Relaxed structures from a DFT study of a free-standing (100) film of 6 cation layers cut from body-centred tetragonal (P42/mnm) AlN; indexed on a 5.3 × 5.3 × 3.1 Å cell, bare

They can include metastable forms, forms that only their symmetry keeps from distorting, and reference structures, such as a clean host or a free molecule. Many lattices were held, and may come from another functional. Learned potentials proposed many of the starting structures, and made any amorphous part.

A film (12 Al and 12 N atoms), relaxed in r2SCAN+rVV10:
24
Lattice="3.0968 0 0 0 5.2741 0 0 0 27.6" pbc="T T F"
N 1.552 4.317 7.005
Al 1.552 0.788 7.179
N 0.003 1.669 7.563
Al 0.003 3.578 7.579
Al 0.003 1.731 9.517
N 0.003 3.584 9.555
N 1.552 0.955 10.178
Al 1.552 4.321 10.237
Al 1.552 0.927 12.101
N 1.552 4.307 12.157
N 0.003 1.668 12.814
Al 0.003 3.573 12.872
Al 0.003 1.697 14.729
N 0.003 3.602 14.787
N 1.552 0.963 15.443
Al 1.552 4.343 15.5
Al 1.552 0.949 17.363
N 1.552 4.315 17.423
N 0.004 1.686 18.046
Al 0.004 3.539 18.084
Al 0.004 1.691 20.021
N 0.004 3.6 20.037
Al 1.552 4.481 20.422
N 1.552 0.952 20.595
